Relaxed structures from a DFT study of the aqueous cleavage of the Al-N bond of Al(OH)2(H2O)-NHAl(OH)2(H2O) (a cluster model of AlN) by HF with H3O⁺; 3 further explicit waters, its parts already together

They can include metastable forms and fragments. Learned potentials proposed many of the starting structures.

The reactants' complex (2 Al, 1 F, 19 H, 1 N and 10 O atoms, charge +1, singlet), relaxed in B3LYP-D4 in a continuum of water:
33
pbc="F F F"
O -0.254 -4.133 2.369
Al 0.368 -2.638 1.728
O 1.71 -2.97 0.614
O 0.886 -1.402 2.884
N -0.874 -1.617 0.698
Al -0.266 -0.004 -0.255
O 0.461 1.527 -1.177
O 0.569 0.632 1.344
O -1.234 -0.467 -1.871
F -3.079 1.212 -1.972
O 1.256 -0.979 -0.926
O 2.233 2.63 0.582
O -1.88 0.987 0.226
O -1.262 3.016 -2.487
H -0.972 -4.101 3.015
H 1.749 -3.831 0.175
H 1.675 -1.543 3.425
H 0.809 -0.063 2.044
H -1.651 -1.336 1.306
H 1.118 2.082 -0.696
H 1.277 1.314 1.277
H -0.713 -0.584 -2.68
H -2.018 0.147 -2.084
H 2.042 -0.482 -1.202
H -1.751 1.803 0.734
H -0.156 2.133 -1.695
H 1.558 -1.803 -0.4
H 3.188 2.51 0.453
H 2.129 3.519 0.956
H -2.486 1.199 -0.557
H -1.311 -2.238 0.01
H -2.036 2.398 -2.401
H -1.082 3.082 -3.437

The products' complex (2 Al, 1 F, 19 H, 1 N and 10 O atoms, charge +1, singlet), relaxed in B3LYP-D4 in a continuum of water:
33
pbc="F F F"
O 2.412 -0.153 0.543
Al 1.188 -0.344 1.803
O 1.803 -0.659 3.396
O -0.058 -1.524 1.366
N 0.173 1.301 1.76
Al -1.578 0.308 -1.633
O -0.077 1.109 -2.565
O -1.557 1.674 -0.52
O -0.565 -1.171 -1.171
F -2.394 0.109 -3.131
O 1.954 -1.468 -1.782
O 1.902 1.955 -1.096
O -3.116 -0.47 -0.715
O -2.638 -0.821 1.825
H 3.34 -0.181 0.819
H 2.616 -0.222 3.681
H 0.111 -2.457 1.566
H -0.391 1.42 0.89
H -0.49 1.358 2.54
H 0.714 1.434 -2.019
H -2.344 1.792 0.026
H -0.467 -1.378 -0.185
H 0.372 -1.264 -1.536
H 2.28 -0.911 -2.505
H -3.511 -1.267 -1.104
H 0.28 0.646 -3.338
H 2.235 -1.006 -0.948
H 2.165 1.212 -0.493
H 2.695 2.164 -1.613
H -3.006 -0.644 0.276
H 0.776 2.126 1.834
H -1.696 -1.128 1.77
H -3.124 -1.54 2.256

An intermediate (2 Al, 1 F, 19 H, 1 N and 10 O atoms, charge +1, singlet), relaxed in B3LYP-D4 in a continuum of water:
33
pbc="F F F"
O -2.404 1.757 1.161
Al -1.915 0.512 0.017
O -2.805 -1.007 -0.071
O -1.75 1.26 -1.585
N -0.213 -0.008 0.688
Al 1.491 0.311 -0.251
O 1.895 1.696 1.062
O 0.957 -0.986 -1.601
O 0.769 1.68 -1.452
F 3.078 0.506 -0.973
O 0.945 -3.354 0.919
O -0.953 -2.735 -1.009
O 2.287 -1.084 0.893
O -0.155 3.191 1.753
H -3.166 2.314 0.948
H -3.675 -1.02 -0.493
H -1.966 0.715 -2.356
H 0.251 -1.681 -1.445
H -0.275 -1.014 0.876
H 2.674 2.244 0.881
H 1.649 -1.38 -2.152
H 0.949 2.602 -1.213
H -0.235 1.604 -1.618
H 0.203 -3.235 0.281
H 1.811 -1.971 0.941
H 1.142 2.317 1.331
H 0.525 -3.559 1.769
H -1.271 -3.352 -1.685
H -1.74 -2.196 -0.713
H 3.214 -1.275 0.678
H -0.126 0.396 1.626
H -1.012 2.73 1.54
H -0.18 4.021 1.253

A reactant or product on its own (1 F, 10 H and 4 O atoms, charge +1, singlet), relaxed in B3LYP-D4 in a continuum of water:
15
pbc="F F F"
F 1.509 -1.831 -0.252
O 0.193 1.84 0.826
O -0.81 -1.959 -0.704
O -1.896 0.463 -0.237
O 2.207 0.464 0.598
H 0.455 -1.887 -0.475
H -0.602 1.362 0.468
H 0.004 2.018 1.763
H -0.974 -2.212 -1.627
H -1.238 -1.067 -0.575
H -2.239 0.904 -1.033
H -2.66 0.391 0.359
H 2.8 0.878 -0.056
H 1.949 -0.446 0.244
H 1.301 1.082 0.701
